Relaxed structures from a DFT study of an adlayer of NH2 on Si-terminated CoSi2(111)

They can include metastable forms and reference structures, such as a clean host or a free molecule. Learned potentials proposed many of the starting structures, and made any amorphous part.

A slab (Co36H30N15Si72), relaxed in rev-vdW-DF2 with the first 54 atoms held:
153
Lattice="11.3475 0 0 -5.6737 9.8272 0 0 0 27.5" pbc="T T F"
Si 0 2.184 6
Si 3.783 2.184 6
Si 7.565 2.184 6
Si -1.891 5.46 6
Si 1.891 5.46 6
Si 5.674 5.46 6
Si -3.782 8.735 6
Si 0 8.735 6
Si 3.783 8.735 6
Co 1.891 1.092 6.772
Co 5.674 1.092 6.772
Co 9.456 1.092 6.772
Co 0 4.368 6.772
Co 3.783 4.368 6.772
Co 7.565 4.368 6.772
Co -1.891 7.643 6.772
Co 1.891 7.643 6.772
Co 5.674 7.643 6.772
Si 0 0 7.544
Si 3.783 0 7.544
Si 7.565 0 7.544
Si -1.891 3.276 7.544
Si 1.891 3.276 7.544
Si 5.674 3.276 7.544
Si -3.783 6.552 7.544
Si 0 6.552 7.544
Si 3.783 6.552 7.544
Si 1.891 1.092 9.088
Si 5.674 1.092 9.088
Si 9.456 1.092 9.088
Si 0 4.368 9.088
Si 3.783 4.368 9.088
Si 7.565 4.368 9.088
Si -1.891 7.643 9.088
Si 1.891 7.643 9.088
Si 5.674 7.643 9.088
Co 0 0 9.861
Co 3.783 0 9.861
Co 7.565 0 9.861
Co -1.891 3.276 9.861
Co 1.891 3.276 9.861
Co 5.674 3.276 9.861
Co -3.783 6.552 9.861
Co 0 6.552 9.861
Co 3.783 6.552 9.861
Si 0 2.184 10.633
Si 3.783 2.184 10.633
Si 7.565 2.184 10.633
Si -1.891 5.46 10.633
Si 1.891 5.46 10.633
Si 5.674 5.46 10.633
Si -3.782 8.735 10.633
Si 0 8.735 10.633
Si 3.783 8.735 10.633
Si 0.062 0.047 12.164
Si 7.555 0.043 12.157
Si -1.828 3.269 12.2
Si 1.935 3.291 12.212
Si 5.691 3.275 12.192
Si -3.755 6.524 12.182
Si 0.016 6.519 12.181
Si 3.78 6.531 12.154
Si -1.867 9.814 12.165
Co 3.805 8.825 12.843
Co 7.607 2.196 12.948
Co -3.749 8.739 12.903
Co -0.002 8.739 12.931
Co 3.823 2.136 12.954
Co 0.057 2.187 13.003
Co -1.849 5.46 13.008
Co 5.632 5.475 13.013
Co 1.913 5.479 13.101
Si 1.919 7.717 13.478
Si 5.665 7.702 13.504
Si 7.563 4.378 13.642
Si -1.89 7.665 13.722
Si 1.91 1.061 13.803
Si 5.746 1.073 13.774
Si 9.512 1.105 13.806
Si -0.001 4.321 13.827
Si 3.785 4.272 13.781
Si 3.76 8.673 15.101
Si 3.855 1.889 15.234
Si -3.914 8.568 15.177
Si 0.058 8.652 15.238
Si 7.633 2.09 15.274
Si 5.661 5.17 15.312
Si -1.835 5.615 15.33
Si 0.09 1.985 15.404
Si 1.874 5.056 15.413
Co 1.955 7.317 15.638
Co 5.53 7.386 15.712
Co 7.78 4.297 15.905
Co -1.936 7.786 16.047
Co 2.113 0.753 16.122
Co 9.411 0.883 16.122
Co 5.84 1.014 16.125
Co 3.8 4.013 16.062
Co -0.134 4.214 16.207
Si 0.081 6.5 16.649
Si 7.422 6.457 16.641
Si 3.777 6.329 16.684
Si 1.968 9.356 16.713
Si 5.925 3.286 16.786
Si 5.14 9.124 17.123
Si -1.992 3.724 17.445
H 2.766 2.379 17.484
N 1.014 0.079 17.624
N 2.757 3.383 17.765
Si 3.506 0.312 17.895
N 9.269 1.952 17.873
N 5.199 0.838 18.014
N -1.987 8.385 17.96
Si 0.998 3.741 18.135
H 0.736 0.9 18.224
H 8.377 1.74 18.334
H -4.266 9.213 18.277
N 3.897 6.044 18.417
N 7.225 6.6 18.438
N 0.101 6.838 18.407
H -1.084 8.101 18.398
H 5.793 0.155 18.504
H 5.29 1.743 18.525
H 10.039 1.688 18.506
H -2.719 7.836 18.452
N 1.906 9.098 18.477
H 3.354 3.456 18.599
N 5.793 3.504 18.577
H 6.435 7.216 18.686
H 5.227 4.351 18.767
H 6.973 5.681 18.811
H 0.993 6.491 18.788
H 1.242 8.4 18.833
N 4.756 8.752 18.845
H 3.019 5.809 18.904
H -0.606 6.247 18.87
H 4.395 6.783 18.927
H 3.747 8.605 18.992
H 7.743 0.024 19.147
H 6.696 3.592 19.056
N -2.058 4.42 19.108
N 0.515 2.314 19.173
H -2.519 5.328 19.217
H 5.062 9.495 19.483
N 2.991 0.756 19.583
N 1.411 4.83 19.551
H 1.368 1.966 19.65
H -0.121 2.658 19.899
H 8.984 3.805 19.867
H 2.48 0.033 20.098
H 0.578 5.059 20.103
H 3.791 1.02 20.163
H 2.001 4.272 20.181

A slab (Co36H30N15Si72), relaxed in rev-vdW-DF2 with the first 54 atoms held:
153
Lattice="11.3475 0 0 -5.6737 9.8272 0 0 0 27.5" pbc="T T F"
Si 0 2.184 6
Si 3.783 2.184 6
Si 7.565 2.184 6
Si -1.891 5.46 6
Si 1.891 5.46 6
Si 5.674 5.46 6
Si -3.782 8.735 6
Si 0 8.735 6
Si 3.783 8.735 6
Co 1.891 1.092 6.772
Co 5.674 1.092 6.772
Co 9.456 1.092 6.772
Co 0 4.368 6.772
Co 3.783 4.368 6.772
Co 7.565 4.368 6.772
Co -1.891 7.643 6.772
Co 1.891 7.643 6.772
Co 5.674 7.643 6.772
Si 0 0 7.544
Si 3.783 0 7.544
Si 7.565 0 7.544
Si -1.891 3.276 7.544
Si 1.891 3.276 7.544
Si 5.674 3.276 7.544
Si -3.783 6.552 7.544
Si 0 6.552 7.544
Si 3.783 6.552 7.544
Si 1.891 1.092 9.088
Si 5.674 1.092 9.088
Si 9.456 1.092 9.088
Si 0 4.368 9.088
Si 3.783 4.368 9.088
Si 7.565 4.368 9.088
Si -1.891 7.643 9.088
Si 1.891 7.643 9.088
Si 5.674 7.643 9.088
Co 0 0 9.861
Co 3.783 0 9.861
Co 7.565 0 9.861
Co -1.891 3.276 9.861
Co 1.891 3.276 9.861
Co 5.674 3.276 9.861
Co -3.783 6.552 9.861
Co 0 6.552 9.861
Co 3.783 6.552 9.861
Si 0 2.184 10.633
Si 3.783 2.184 10.633
Si 7.565 2.184 10.633
Si -1.891 5.46 10.633
Si 1.891 5.46 10.633
Si 5.674 5.46 10.633
Si -3.782 8.735 10.633
Si 0 8.735 10.633
Si 3.783 8.735 10.633
Si 0.072 0.036 12.15
Si 3.789 6.557 12.127
Si 3.797 0.064 12.187
Si 7.548 0.076 12.165
Si -1.836 3.221 12.193
Si 5.643 3.245 12.212
Si 1.917 3.263 12.205
Si 0.005 6.543 12.153
Si -3.732 6.566 12.154
Co 3.797 8.812 12.828
Co -1.846 5.446 12.946
Co -0.027 8.756 12.886
Co 1.902 5.507 13.023
Co 5.667 5.529 12.985
Co -3.717 8.76 12.952
Co 0.06 2.141 13.071
Co 7.57 2.217 13.055
Co 3.743 2.152 13.279
Si 1.9 7.735 13.419
Si 7.566 4.426 13.522
Si 5.678 7.736 13.457
Si 3.799 4.392 13.625
Si 0.008 4.339 13.693
Si -1.868 7.617 13.727
Si 5.675 1.02 13.831
Si 9.488 1.055 13.755
Si 1.869 0.984 13.927
Si 3.813 8.517 15.098
Si 5.714 5.02 15.25
Si 0.072 8.485 15.184
Si 7.553 1.795 15.33
Si 1.901 4.932 15.276
Si -1.783 5.414 15.262
Si -3.753 8.495 15.256
Si 0.081 1.842 15.423
Co 1.986 7.194 15.535
Si 3.676 1.571 15.581
Co 5.68 7.237 15.604
Co 7.791 4.031 15.732
Co 3.828 3.846 15.826
Co 9.441 0.786 16.034
Co -0.088 4.038 16.059
Co -1.794 7.505 16.077
Co 5.759 0.753 16.154
Si 3.831 6.233 16.468
Si 7.534 6.233 16.524
Co 1.843 0.506 16.595
Si 0.238 6.242 16.611
Si 1.956 9.227 16.615
Si 5.889 3.075 16.653
Si 5.475 9.194 16.754
Si -1.933 3.561 17.298
N 2.979 3.581 17.672
N 9.186 1.8 17.792
Si 1.145 3.49 17.83
N 5.176 0.598 18.049
N -1.591 8.055 18.032
N 1.167 1.743 18.129
H 8.212 1.696 18.105
H 3.339 2.728 18.118
H 3.356 4.362 18.233
H -3.957 8.088 18.23
N -3.838 9.125 18.249
N 3.818 6.166 18.276
N 7.319 6.307 18.304
H -0.61 7.931 18.271
Si -2.162 9.733 18.257
H 0.256 1.328 18.352
N 0.579 6.319 18.363
N 1.9 8.95 18.422
H 5.291 1.528 18.498
N 5.859 3.307 18.451
N 4.966 9.177 18.505
H 0.148 9.789 18.543
H 9.771 1.474 18.574
H 6.392 5.961 18.566
H -2.117 7.385 18.604
H 3.95 9.153 18.572
H 5.232 4.066 18.739
H 2.869 6.207 18.669
H 4.399 6.885 18.707
H 0.884 7.23 18.72
H 2.482 8.159 18.71
H 6.785 3.54 18.813
H -3.307 5.733 18.778
N -1.983 4.344 18.931
H -0.186 5.96 18.944
H -4.469 9.517 18.943
H 1.769 1.569 18.953
H 5.353 8.456 19.12
H 2.093 9.734 19.053
H -1.07 4.184 19.402
N 0.891 3.9 19.571
H 8.665 3.923 19.556
N 3.338 0.614 19.882
H 1.218 4.813 19.881
H 1.242 3.182 20.209
H 4.12 1.087 20.332
H 2.729 0.189 20.58

A slab (Co36H30N15Si72), relaxed in rev-vdW-DF2 with the first 54 atoms held:
153
Lattice="11.3475 0 0 -5.6737 9.8272 0 0 0 27.5" pbc="T T F"
Si 0 2.184 6
Si 3.783 2.184 6
Si 7.565 2.184 6
Si -1.891 5.46 6
Si 1.891 5.46 6
Si 5.674 5.46 6
Si -3.782 8.735 6
Si 0 8.735 6
Si 3.783 8.735 6
Co 1.891 1.092 6.772
Co 5.674 1.092 6.772
Co 9.456 1.092 6.772
Co 0 4.368 6.772
Co 3.783 4.368 6.772
Co 7.565 4.368 6.772
Co -1.891 7.643 6.772
Co 1.891 7.643 6.772
Co 5.674 7.643 6.772
Si 0 0 7.544
Si 3.783 0 7.544
Si 7.565 0 7.544
Si -1.891 3.276 7.544
Si 1.891 3.276 7.544
Si 5.674 3.276 7.544
Si -3.783 6.552 7.544
Si 0 6.552 7.544
Si 3.783 6.552 7.544
Si 1.891 1.092 9.088
Si 5.674 1.092 9.088
Si 9.456 1.092 9.088
Si 0 4.368 9.088
Si 3.783 4.368 9.088
Si 7.565 4.368 9.088
Si -1.891 7.643 9.088
Si 1.891 7.643 9.088
Si 5.674 7.643 9.088
Co 0 0 9.861
Co 3.783 0 9.861
Co 7.565 0 9.861
Co -1.891 3.276 9.861
Co 1.891 3.276 9.861
Co 5.674 3.276 9.861
Co -3.783 6.552 9.861
Co 0 6.552 9.861
Co 3.783 6.552 9.861
Si 0 2.184 10.633
Si 3.783 2.184 10.633
Si 7.565 2.184 10.633
Si -1.891 5.46 10.633
Si 1.891 5.46 10.633
Si 5.674 5.46 10.633
Si -3.782 8.735 10.633
Si 0 8.735 10.633
Si 3.783 8.735 10.633
Si 3.785 6.524 12.149
Si 3.805 0 12.165
Si 7.553 0.05 12.156
Si 0.066 0.051 12.162
Si -1.836 3.256 12.203
Si 1.935 3.3 12.199
Si 5.704 3.278 12.19
Si -3.754 6.528 12.181
Si -0.003 6.509 12.177
Co 3.814 8.819 12.838
Co 3.828 2.166 12.925
Co -3.743 8.743 12.906
Co -0.021 8.724 12.943
Co 0.073 2.195 12.998
Co 7.601 2.183 13.018
Co -1.86 5.447 13.038
Co 5.634 5.477 13.01
Co 1.898 5.479 13.083
Si 1.931 7.72 13.417
Si 5.669 7.7 13.508
Si 7.546 4.388 13.628
Si 1.928 1.066 13.792
Si 5.709 1.057 13.775
Si 9.535 1.1 13.78
Si -0.002 4.32 13.843
Si 3.778 4.301 13.782
Si -1.908 7.644 13.751
Si 3.78 8.663 15.101
Si 3.846 2.018 15.17
Si -3.903 8.575 15.178
Si 7.546 1.979 15.347
Si 5.668 5.161 15.318
Si -0.022 8.619 15.252
Si 0.145 2.027 15.388
Si 1.881 5.098 15.399
Si -1.846 5.584 15.371
Co 1.894 7.373 15.559
Co 5.563 7.386 15.721
Co 7.759 4.214 15.88
Co 2.236 0.76 16.122
Co 9.465 0.913 16.075
Co 3.819 4.071 16.101
Co -1.991 7.771 16.102
Co 5.655 0.94 16.166
Co -0.083 4.236 16.236
Si 3.703 6.415 16.575
Si 1.948 9.445 16.571
Si 7.387 6.373 16.669
Si 0.065 6.499 16.69
Si 5.883 3.211 16.783
Si 5.225 9.125 17.114
Si -1.937 3.721 17.409
H 2.864 2.397 17.541
N 1.028 0.223 17.559
N 9.271 1.951 17.842
N 2.806 3.4 17.82
Si 3.575 0.257 17.945
H 0.676 1.087 18.046
N 5.292 0.679 18.109
N -2.16 8.323 18.054
Si 1.031 3.731 18.159
H 8.354 1.771 18.267
N 3.577 6.366 18.334
N 7.01 6.381 18.41
N 0.093 6.944 18.411
H -3.052 7.941 18.396
N 1.974 9.13 18.351
H -4.283 9.522 18.366
H 10.004 1.699 18.523
H 0.494 7.884 18.529
H 2.418 8.211 18.494
H 0.28 9.825 18.53
N 5.875 3.396 18.595
H 3.443 3.522 18.621
H -1.404 7.812 18.564
H 5.351 1.553 18.655
H 5.956 4.414 18.754
H 2.759 5.908 18.763
H 4.435 6.068 18.808
H 6.42 7.142 18.781
N 4.974 8.752 18.846
H 2.552 9.791 18.879
H 6.716 3.005 19.04
H 0.722 6.334 18.956
N -1.893 4.42 19.064
H -1.571 5.393 19.111
H 7.676 6.018 19.093
H 4.231 8.11 19.122
N 0.477 2.328 19.177
H 5.105 9.515 19.514
N 2.993 0.736 19.606
N 1.364 4.835 19.584
H 1.242 1.874 19.703
H 8.646 4.287 19.678
H -0.212 2.702 19.836
H 3.447 1.587 19.952
H 2.048 4.371 20.192
H 0.518 4.925 20.157
H 3.225 -0.001 20.282

A slab (Co36H36N18Si72), relaxed in rev-vdW-DF2 with the first 54 atoms held:
162
Lattice="11.3475 0 0 -5.6737 9.8272 0 0 0 27.5" pbc="T T F"
Si 0 2.184 6
Si 3.783 2.184 6
Si 7.565 2.184 6
Si -1.891 5.46 6
Si 1.891 5.46 6
Si 5.674 5.46 6
Si -3.782 8.735 6
Si 0 8.735 6
Si 3.783 8.735 6
Co 1.891 1.092 6.772
Co 5.674 1.092 6.772
Co 9.456 1.092 6.772
Co 0 4.368 6.772
Co 3.783 4.368 6.772
Co 7.565 4.368 6.772
Co -1.891 7.643 6.772
Co 1.891 7.643 6.772
Co 5.674 7.643 6.772
Si 0 0 7.544
Si 3.783 0 7.544
Si 7.565 0 7.544
Si -1.891 3.276 7.544
Si 1.891 3.276 7.544
Si 5.674 3.276 7.544
Si -3.783 6.552 7.544
Si 0 6.552 7.544
Si 3.783 6.552 7.544
Si 1.891 1.092 9.088
Si 5.674 1.092 9.088
Si 9.456 1.092 9.088
Si 0 4.368 9.088
Si 3.783 4.368 9.088
Si 7.565 4.368 9.088
Si -1.891 7.643 9.088
Si 1.891 7.643 9.088
Si 5.674 7.643 9.088
Co 0 0 9.861
Co 3.783 0 9.861
Co 7.565 0 9.861
Co -1.891 3.276 9.861
Co 1.891 3.276 9.861
Co 5.674 3.276 9.861
Co -3.783 6.552 9.861
Co 0 6.552 9.861
Co 3.783 6.552 9.861
Si 0 2.184 10.633
Si 3.783 2.184 10.633
Si 7.565 2.184 10.633
Si -1.891 5.46 10.633
Si 1.891 5.46 10.633
Si 5.674 5.46 10.633
Si -3.782 8.735 10.633
Si 0 8.735 10.633
Si 3.783 8.735 10.633
Si 3.767 0.002 12.182
Si 7.57 0.01 12.183
Si 11.338 0.007 12.184
Si -1.839 3.299 12.19
Si 1.922 3.268 12.182
Si 5.714 3.251 12.176
Si -3.77 6.529 12.182
Si 0.03 6.547 12.18
Si 3.805 6.501 12.188
Co 3.818 2.199 12.936
Co 7.62 2.195 12.94
Co -3.824 8.716 12.919
Co -0.006 8.746 12.918
Co 3.756 8.706 12.922
Co 0.044 2.205 12.962
Co 1.907 5.437 12.96
Co 5.712 5.391 12.973
Co -1.86 5.495 12.951
Si 1.94 1.084 13.736
Si 9.515 1.069 13.722
Si 1.849 7.638 13.749
Si 5.629 7.58 13.685
Si -1.904 7.685 13.741
Si 5.717 1.128 13.75
Si 0.006 4.383 13.818
Si 3.769 4.36 13.82
Si 7.642 4.359 13.807
Si 3.868 2.228 15.238
Si 7.681 2.151 15.222
Si 5.764 5.255 15.244
Si 1.868 5.487 15.248
Si -1.884 5.614 15.238
Si -3.972 8.563 15.161
Si 3.722 8.746 15.2
Si -0.038 8.791 15.179
Si 0.149 2.192 15.256
Co 2.082 0.857 16.037
Co 5.838 1.121 16.04
Co 9.578 1.051 16.013
Co 5.484 7.473 16.003
Co 1.754 7.642 16.062
Co -1.987 7.929 16.085
Co -0.054 4.286 16.186
Co 7.768 4.321 16.2
Co 3.769 4.5 16.209
Si -5.567 9.719 16.638
Si 2.034 9.785 16.732
Si 7.025 6.173 17.123
Si 6.238 2.984 17.156
Si 1.869 3.773 17.158
Si -0.143 7.372 17.199
Si -2.116 9.713 17.385
N 1.921 2.017 17.641
N -0.375 5.641 17.671
Si 3.706 6.119 17.729
N -3.119 7.392 17.667
N 5.096 0.649 17.818
N 4.637 3.559 17.751
N 4.63 7.626 17.777
N 9.543 1.743 17.866
H 4.065 2.731 17.925
Si -1.126 3.372 17.86
N 2.143 6.923 17.902
H 3.98 8.418 17.904
H 0.977 1.912 18.029
N 8.662 4.191 18.01
H -1.346 5.68 17.982
H -3.759 8.139 17.988
H 8.607 1.822 18.277
H -0.036 9.753 18.314
H 1.622 6.17 18.376
H 10.1 1.116 18.453
H 5.042 1.402 18.511
H 2.511 1.811 18.462
H 0.188 5.402 18.507
H -2.585 7.146 18.513
H 5.324 7.642 18.521
N -5.39 9.647 18.514
H 8.055 3.548 18.58
H 4.623 4.082 18.644
H -2.778 5.03 18.594
H 2.254 7.709 18.559
N 2.215 9.58 18.562
N 6.786 2.562 18.924
N 1.769 4.286 18.935
N 6.675 5.84 18.871
H 0.786 0.569 18.987
N -0.125 7.931 18.967
H 1.42 9.139 19.052
H 5.161 9.416 19.116
H 8.414 0.333 19.213
H 6.872 1.58 19.189
H 5.997 5.178 19.236
N -2.53 9.593 19.168
H -1.029 8.27 19.326
H 1.156 3.614 19.417
H 2.679 4.198 19.393
N 3.977 5.711 19.548
H 6.756 6.617 19.532
H -3.438 9.33 19.546
N -0.658 3.278 19.633
H 0.253 7.253 19.636
H 6.367 3.087 19.695
H 3.676 0.309 19.847
H 4.614 6.37 19.996
H -1.403 2.785 20.137
H -0.501 4.151 20.144
H 3.096 5.769 20.065

A slab (Co36H36N18Si72), relaxed in rev-vdW-DF2 with the first 54 atoms held:
162
Lattice="11.3475 0 0 -5.6737 9.8272 0 0 0 27.5" pbc="T T F"
Si 0 2.184 6
Si 3.783 2.184 6
Si 7.565 2.184 6
Si -1.891 5.46 6
Si 1.891 5.46 6
Si 5.674 5.46 6
Si -3.782 8.735 6
Si 0 8.735 6
Si 3.783 8.735 6
Co 1.891 1.092 6.772
Co 5.674 1.092 6.772
Co 9.456 1.092 6.772
Co 0 4.368 6.772
Co 3.783 4.368 6.772
Co 7.565 4.368 6.772
Co -1.891 7.643 6.772
Co 1.891 7.643 6.772
Co 5.674 7.643 6.772
Si 0 0 7.544
Si 3.783 0 7.544
Si 7.565 0 7.544
Si -1.891 3.276 7.544
Si 1.891 3.276 7.544
Si 5.674 3.276 7.544
Si -3.783 6.552 7.544
Si 0 6.552 7.544
Si 3.783 6.552 7.544
Si 1.891 1.092 9.088
Si 5.674 1.092 9.088
Si 9.456 1.092 9.088
Si 0 4.368 9.088
Si 3.783 4.368 9.088
Si 7.565 4.368 9.088
Si -1.891 7.643 9.088
Si 1.891 7.643 9.088
Si 5.674 7.643 9.088
Co 0 0 9.861
Co 3.783 0 9.861
Co 7.565 0 9.861
Co -1.891 3.276 9.861
Co 1.891 3.276 9.861
Co 5.674 3.276 9.861
Co -3.783 6.552 9.861
Co 0 6.552 9.861
Co 3.783 6.552 9.861
Si 0 2.184 10.633
Si 3.783 2.184 10.633
Si 7.565 2.184 10.633
Si -1.891 5.46 10.633
Si 1.891 5.46 10.633
Si 5.674 5.46 10.633
Si -3.782 8.735 10.633
Si 0 8.735 10.633
Si 3.783 8.735 10.633
Si 0 0.012 12.183
Si 3.788 0.009 12.18
Si 7.561 0.006 12.182
Si -1.842 3.294 12.198
Si 1.922 3.272 12.177
Si 5.718 3.258 12.173
Si 0.021 6.535 12.182
Si 3.79 6.515 12.188
Si 7.573 6.53 12.179
Co 3.823 2.208 12.932
Co 7.611 2.188 12.945
Co -3.794 8.729 12.904
Co -0.005 8.727 12.929
Co 3.758 8.732 12.915
Co 0.052 2.205 12.976
Co 1.895 5.436 12.973
Co 5.694 5.402 12.967
Co -1.874 5.49 12.965
Si 5.649 7.607 13.635
Si 1.953 1.085 13.744
Si 5.71 1.111 13.739
Si 9.512 1.088 13.724
Si 0 4.387 13.819
Si 3.753 4.366 13.817
Si 7.614 4.356 13.793
Si 1.869 7.635 13.751
Si -1.903 7.678 13.752
Si -3.921 8.604 15.14
Si 7.64 2.125 15.224
Si 3.873 2.247 15.221
Si 5.674 5.265 15.216
Si -0.007 8.745 15.191
Si 3.732 8.791 15.187
Si 0.169 2.195 15.268
Si 1.864 5.476 15.276
Si -1.88 5.619 15.25
Co 5.54 7.583 15.911
Co 5.794 1.068 16.038
Co 9.567 1.111 16.039
Co 2.143 0.867 16.066
Co 1.832 7.624 16.08
Co -1.977 7.897 16.127
Co -0.116 4.266 16.2
Co 7.797 4.276 16.181
Co 3.761 4.473 16.223
Si -5.539 9.786 16.604
Si 2.023 9.791 16.719
Si 7.073 6.229 16.875
Si 6.188 2.952 17.126
Si 1.845 3.777 17.17
Si -0.093 7.333 17.188
Si -2.103 9.67 17.444
N 1.936 2.034 17.664
N 4.548 3.443 17.734
N -0.332 5.62 17.699
N -3.163 7.333 17.748
N 4.739 7.686 17.727
H 4.007 8.404 17.729
H 4.017 2.574 17.779
N 5.127 0.578 17.852
N 9.579 1.768 17.915
Si -1.196 3.426 17.908
Si 4.059 6.073 17.921
N 2.38 6.881 17.877
H 0.994 1.881 18.043
N 8.576 4.251 18.046
H -3.79 8.087 18.075
H -1.238 5.719 18.159
H 1.802 6.125 18.264
H -0.023 9.655 18.324
H 10.266 1.214 18.44
H 8.69 1.654 18.409
N 6.105 5.729 18.411
H 5.444 7.959 18.41
H 5.143 1.332 18.545
H 2.522 1.863 18.496
H -2.735 5.143 18.544
H 0.345 5.356 18.456
N -5.331 9.723 18.485
H -2.635 7.044 18.583
H 2.348 7.624 18.586
N 2.128 9.791 18.578
H 7.95 3.66 18.664
H 4.488 3.864 18.673
H 6.351 4.807 18.781
H 1.089 0.418 18.934
N 6.698 2.634 18.932
N 1.726 4.315 18.92
N -0.023 7.882 18.977
H 1.45 9.149 19.022
H 3.044 9.603 18.992
H 7.091 1.695 19.124
H 6.283 6.376 19.19
N -2.518 9.611 19.231
H 5.276 9.582 19.18
H 2.622 4.474 19.395
H -0.933 8.15 19.37
H 1.188 3.628 19.46
H 0.395 7.189 19.607
H 6.012 2.851 19.66
N -0.718 3.384 19.668
N 3.92 5.756 19.731
H -3.283 9.141 19.709
H 3.827 0.146 19.907
H -1.454 2.91 20.202
H -0.508 4.256 20.157
H 3.107 6.116 20.233
H 4.736 5.821 20.334

A slab (Co36H36N18Si72), relaxed in rev-vdW-DF2 with the first 54 atoms held:
162
Lattice="11.3475 0 0 -5.6737 9.8272 0 0 0 27.5" pbc="T T F"
Si 0 2.184 6
Si 3.783 2.184 6
Si 7.565 2.184 6
Si -1.891 5.46 6
Si 1.891 5.46 6
Si 5.674 5.46 6
Si -3.782 8.735 6
Si 0 8.735 6
Si 3.783 8.735 6
Co 1.891 1.092 6.772
Co 5.674 1.092 6.772
Co 9.456 1.092 6.772
Co 0 4.368 6.772
Co 3.783 4.368 6.772
Co 7.565 4.368 6.772
Co -1.891 7.643 6.772
Co 1.891 7.643 6.772
Co 5.674 7.643 6.772
Si 0 0 7.544
Si 3.783 0 7.544
Si 7.565 0 7.544
Si -1.891 3.276 7.544
Si 1.891 3.276 7.544
Si 5.674 3.276 7.544
Si -3.783 6.552 7.544
Si 0 6.552 7.544
Si 3.783 6.552 7.544
Si 1.891 1.092 9.088
Si 5.674 1.092 9.088
Si 9.456 1.092 9.088
Si 0 4.368 9.088
Si 3.783 4.368 9.088
Si 7.565 4.368 9.088
Si -1.891 7.643 9.088
Si 1.891 7.643 9.088
Si 5.674 7.643 9.088
Co 0 0 9.861
Co 3.783 0 9.861
Co 7.565 0 9.861
Co -1.891 3.276 9.861
Co 1.891 3.276 9.861
Co 5.674 3.276 9.861
Co -3.783 6.552 9.861
Co 0 6.552 9.861
Co 3.783 6.552 9.861
Si 0 2.184 10.633
Si 3.783 2.184 10.633
Si 7.565 2.184 10.633
Si -1.891 5.46 10.633
Si 1.891 5.46 10.633
Si 5.674 5.46 10.633
Si -3.782 8.735 10.633
Si 0 8.735 10.633
Si 3.783 8.735 10.633
Si 0 0.011 12.183
Si 3.788 0.009 12.18
Si 7.561 0.006 12.182
Si -1.842 3.294 12.198
Si 1.922 3.272 12.177
Si 5.718 3.258 12.173
Si 0.021 6.535 12.182
Si 3.79 6.515 12.188
Si 7.573 6.529 12.179
Co 3.823 2.207 12.932
Co 7.612 2.188 12.945
Co -3.794 8.728 12.904
Co -0.005 8.727 12.93
Co 3.758 8.732 12.915
Co 0.052 2.204 12.976
Co 1.895 5.436 12.973
Co 5.694 5.401 12.968
Co -1.874 5.49 12.965
Si 5.649 7.606 13.635
Si 1.953 1.085 13.744
Si 5.71 1.111 13.739
Si 9.512 1.087 13.724
Si 0 4.386 13.819
Si 3.753 4.366 13.817
Si 7.614 4.356 13.794
Si 1.869 7.635 13.751
Si -1.903 7.678 13.753
Si -3.921 8.603 15.139
Si 7.641 2.125 15.224
Si 3.873 2.246 15.221
Si 5.673 5.265 15.217
Si -0.007 8.745 15.191
Si 3.732 8.79 15.187
Si 0.17 2.194 15.268
Si 1.864 5.476 15.276
Si -1.881 5.618 15.251
Co 5.54 7.582 15.911
Co 5.795 1.068 16.038
Co 9.568 1.11 16.04
Co 2.143 0.865 16.066
Co 1.831 7.624 16.08
Co -1.978 7.897 16.128
Co -0.116 4.266 16.201
Co 7.798 4.276 16.181
Co 3.761 4.472 16.223
Si -5.539 9.785 16.605
Si 2.024 9.79 16.719
Si 7.073 6.228 16.875
Si 6.188 2.952 17.127
Si 1.845 3.776 17.17
Si -0.094 7.332 17.188
Si -2.102 9.67 17.445
N 1.934 2.033 17.664
N 4.548 3.441 17.735
N -0.332 5.619 17.699
N -3.163 7.332 17.75
N 4.739 7.684 17.726
H 4.007 8.402 17.727
H 4.016 2.572 17.779
N 5.129 0.576 17.851
N 9.579 1.767 17.915
Si -1.196 3.425 17.909
Si 4.059 6.071 17.921
N 2.379 6.88 17.877
H 0.991 1.882 18.04
N 8.576 4.25 18.047
H -3.79 8.087 18.078
H -1.238 5.718 18.16
H 1.802 6.124 18.262
H -0.021 9.653 18.322
H 10.263 1.212 18.442
H 8.689 1.654 18.409
N 6.105 5.727 18.412
H 5.444 7.957 18.409
H 5.145 1.33 18.545
H 2.518 1.86 18.497
H -2.735 5.142 18.544
H 0.345 5.355 18.456
N -5.33 9.719 18.486
H -2.635 7.043 18.584
H 2.348 7.622 18.586
N 2.129 9.79 18.579
H 7.95 3.659 18.664
H 4.487 3.862 18.674
H 6.35 4.806 18.782
H 1.083 0.424 18.937
N 6.699 2.633 18.933
N 1.726 4.314 18.919
N -0.023 7.88 18.978
H 1.451 9.148 19.023
H 3.046 9.602 18.991
H 7.091 1.694 19.124
H 6.283 6.374 19.191
N -2.517 9.614 19.232
H 5.275 9.578 19.179
H 2.621 4.475 19.395
H -0.932 8.15 19.371
H 1.19 3.625 19.461
H 0.394 7.186 19.606
H 6.013 2.85 19.661
N -0.717 3.381 19.669
N 3.919 5.757 19.731
H -3.286 9.149 19.709
H 3.831 0.144 19.908
H -1.453 2.908 20.203
H -0.505 4.253 20.159
H 3.105 6.117 20.233
H 4.735 5.822 20.335
